Relaxed structures: P6/mmm ZrB2(0001) on P-3m1 TiSe2(0001)

9 cells of ZrB2(0001) on 7 of TiSe2(0001), with [2-1-10] along [5-4-10]; the film is strained by −1.2% and −1.2% in the plane and +0.9% along its normal. The learned potential PET-MAD placed the film on the substrate, for up to three pairs of terminations. DFT then relaxed up to 6 Å on each side of the interface, with the rest of the substrate held and the rest of the film rigid, and the same atoms of each slab alone.

The interface (72 B, 28 Se, 14 Ti and 36 Zr atoms), relaxed in r2SCAN+rVV10:
150
Lattice="-1.7731 9.2132 0 -7.0923 -6.1421 0 0 0 38.4" pbc="T T F"
Se -7.095 -2.047 7.402
Se -3.548 -2.048 7.402
Se -5.322 1.024 7.402
Se -1.775 1.024 7.402
Se -7.095 4.095 7.402
Se -3.548 4.095 7.402
Se -1.775 7.166 7.402
Ti -5.327 -3.082 8.92
Ti -7.101 -0.011 8.92
Ti -3.554 -0.011 8.92
Ti -5.327 3.06 8.92
Ti -1.781 3.06 8.92
Ti -3.554 6.131 8.92
Ti -1.781 9.202 8.92
Se -7.095 -4.092 10.441
Se -5.322 -1.021 10.441
Se -1.776 -1.021 10.441
Se -7.095 2.05 10.441
Se -3.549 2.05 10.441
Se -5.322 5.121 10.441
Se -1.776 5.121 10.441
Se -7.141 -2.027 13.338
Se -3.52 -2.029 13.346
Se -1.739 0.955 13.338
Se -7.018 4.113 13.344
Se -3.561 4.096 13.379
Se -1.761 7.134 13.354
Se -5.309 1.012 13.486
Ti -5.331 -3.006 14.775
Ti -8.753 3.044 14.786
Ti -1.807 2.999 14.787
Ti -3.558 6.154 14.838
Ti -7.148 -0.037 14.862
Ti -3.457 -0.017 14.859
Ti -5.301 3.136 14.914
Se -7.066 -4.096 16.25
Se -1.562 -1.108 16.532
Se -5.464 -0.971 16.526
Se -3.469 1.874 16.535
Se -6.971 2.155 16.533
Se -1.92 4.983 16.527
Se -5.34 5.331 16.529
Zr -5.31 1.036 18.679
Zr -3.529 6.158 18.66
Zr -7.08 -4.085 18.845
Zr -4.718 -2.093 18.766
Zr -7.633 -0.993 18.786
Zr -2.384 0.035 18.776
Zr -8.309 2.086 18.786
Zr -2.896 3.111 18.776
Zr -5.901 4.061 18.779
B -5.296 -3.758 20.507
B -6.475 -2.374 20.506
B -2.944 -1.701 20.477
B -5.882 -0.667 20.483
B -4.127 -0.331 20.478
B -0.599 0.35 20.509
B -7.077 0.697 20.482
B -3.544 1.383 20.483
B -1.769 1.727 20.506
B -6.49 2.385 20.485
B -4.713 2.737 20.483
B -1.159 3.441 20.507
B -7.675 3.752 20.507
B -4.117 4.45 20.479
B -2.347 4.809 20.485
B -5.292 5.799 20.481
B -1.765 6.498 20.477
B -2.963 7.854 20.485
Zr -7.08 -4.084 22.292
Zr -4.711 -2.037 22.278
Zr -7.667 -1.007 22.28
Zr -2.357 0.01 22.279
Zr -5.306 1.035 22.279
Zr -8.264 2.055 22.28
Zr -2.943 3.086 22.279
Zr -5.893 4.102 22.28
Zr -3.533 6.153 22.28
B -5.306 -3.742 24.056
B -6.488 -2.377 24.056
B -2.942 -1.695 24.056
B -5.897 -0.671 24.056
B -4.124 -0.33 24.056
B -0.578 0.352 24.056
B -7.079 0.694 24.056
B -3.533 1.376 24.056
B -1.76 1.717 24.056
B -6.488 2.4 24.056
B -4.715 2.741 24.056
B -1.169 3.424 24.056
B -7.67 3.765 24.056
B -4.124 4.447 24.056
B -2.351 4.788 24.056
B -5.306 5.812 24.056
B -1.76 6.495 24.056
B -2.942 7.86 24.056
Zr -7.079 -4.083 25.847
Zr -4.715 -2.036 25.847
Zr -7.67 -1.012 25.847
Zr -2.351 0.011 25.847
Zr -5.306 1.035 25.847
Zr -8.261 2.059 25.847
Zr -2.942 3.082 25.847
Zr -5.897 4.106 25.847
Zr -3.533 6.153 25.847
B -5.306 -3.744 27.625
B -6.488 -2.379 27.625
B -2.942 -1.696 27.625
B -5.897 -0.672 27.625
B -4.124 -0.331 27.625
B -0.578 0.351 27.625
B -7.079 0.692 27.625
B -3.533 1.375 27.625
B -1.76 1.716 27.625
B -6.488 2.399 27.625
B -4.715 2.74 27.625
B -1.169 3.422 27.625
B -7.67 3.763 27.625
B -4.124 4.446 27.625
B -2.351 4.787 27.625
B -5.306 5.811 27.625
B -1.76 6.493 27.625
B -2.942 7.858 27.625
Zr -7.08 -4.086 29.422
Zr -4.716 -2.038 29.422
Zr -7.671 -1.015 29.422
Zr -2.352 0.009 29.422
Zr -5.307 1.033 29.422
Zr -8.262 2.056 29.422
Zr -2.943 3.08 29.422
Zr -5.898 4.104 29.422
Zr -3.534 6.151 29.422
B -5.307 -3.745 31.084
B -6.487 -2.382 31.084
B -2.942 -1.697 31.084
B -5.898 -0.674 31.084
B -4.123 -0.334 31.084
B -0.578 0.35 31.084
B -7.078 0.689 31.084
B -3.534 1.374 31.084
B -1.759 1.713 31.084
B -6.489 2.398 31.084
B -4.714 2.737 31.084
B -1.169 3.421 31.084
B -7.669 3.76 31.084
B -4.125 4.445 31.084
B -2.35 4.784 31.084
B -5.305 5.808 31.084
B -1.76 6.492 31.084
B -2.941 7.855 31.084

The strained slab of P6/mmm ZrB2(0001) alone (72 B and 36 Zr atoms), relaxed in r2SCAN+rVV10:
108
Lattice="-1.7731 9.2132 0 -7.0923 -6.1421 0 0 0 25.6" pbc="T T F"
Zr -7.074 -4.092 6.657
Zr -4.709 -2.045 6.657
Zr -7.665 -1.021 6.657
Zr -2.345 0.003 6.657
Zr -5.3 1.026 6.657
Zr -8.255 2.05 6.657
Zr -2.936 3.074 6.657
Zr -5.891 4.098 6.657
Zr -3.527 6.145 6.657
B -5.301 -3.753 8.366
B -6.481 -2.383 8.366
B -2.937 -1.706 8.366
B -5.892 -0.682 8.366
B -4.117 -0.336 8.366
B -0.573 0.341 8.366
B -7.073 0.688 8.366
B -3.528 1.365 8.366
B -1.753 1.711 8.366
B -6.483 2.389 8.366
B -4.708 2.735 8.366
B -1.164 3.413 8.366
B -7.664 3.759 8.366
B -4.119 4.436 8.366
B -2.344 4.782 8.366
B -5.3 5.806 8.366
B -1.755 6.484 8.366
B -2.935 7.854 8.366
Zr -7.073 -4.092 10.152
Zr -4.709 -2.045 10.152
Zr -7.664 -1.021 10.152
Zr -2.345 0.003 10.152
Zr -5.3 1.027 10.152
Zr -8.255 2.05 10.152
Zr -2.936 3.074 10.152
Zr -5.891 4.098 10.152
Zr -3.527 6.145 10.152
B -5.3 -3.751 11.936
B -6.482 -2.386 11.936
B -2.936 -1.703 11.936
B -5.891 -0.68 11.936
B -4.118 -0.338 11.936
B -0.572 0.344 11.936
B -7.073 0.685 11.936
B -3.527 1.368 11.936
B -1.754 1.709 11.936
B -6.482 2.391 11.936
B -4.709 2.733 11.936
B -1.163 3.415 11.936
B -7.664 3.756 11.936
B -4.118 4.439 11.936
B -2.345 4.78 11.936
B -5.3 5.804 11.936
B -1.754 6.486 11.936
B -2.936 7.851 11.936
Zr -7.073 -4.092 13.727
Zr -4.709 -2.045 13.727
Zr -7.664 -1.021 13.727
Zr -2.345 0.003 13.727
Zr -5.3 1.027 13.727
Zr -8.255 2.05 13.727
Zr -2.936 3.074 13.727
Zr -5.891 4.098 13.727
Zr -3.527 6.145 13.727
B -5.301 -3.752 15.505
B -6.483 -2.387 15.504
B -2.937 -1.705 15.505
B -5.892 -0.681 15.505
B -4.119 -0.34 15.504
B -0.573 0.343 15.505
B -7.074 0.684 15.504
B -3.528 1.367 15.505
B -1.754 1.708 15.504
B -6.483 2.39 15.505
B -4.71 2.731 15.504
B -1.164 3.414 15.505
B -7.665 3.755 15.504
B -4.119 4.438 15.505
B -2.345 4.779 15.504
B -5.301 5.802 15.504
B -1.755 6.485 15.505
B -2.937 7.85 15.504
Zr -7.074 -4.094 17.302
Zr -4.71 -2.047 17.302
Zr -7.665 -1.023 17.302
Zr -2.346 0 17.302
Zr -5.301 1.024 17.302
Zr -8.256 2.048 17.302
Zr -2.937 3.072 17.302
Zr -5.892 4.095 17.302
Zr -3.528 6.143 17.302
B -5.301 -3.753 18.964
B -6.482 -2.39 18.964
B -2.937 -1.706 18.964
B -5.892 -0.682 18.964
B -4.118 -0.343 18.964
B -0.573 0.342 18.964
B -7.073 0.681 18.964
B -3.528 1.365 18.964
B -1.754 1.705 18.964
B -6.483 2.389 18.964
B -4.709 2.728 18.964
B -1.164 3.413 18.964
B -7.664 3.752 18.964
B -4.119 4.436 18.964
B -2.345 4.776 18.964
B -5.3 5.799 18.964
B -1.755 6.484 18.964
B -2.936 7.847 18.964
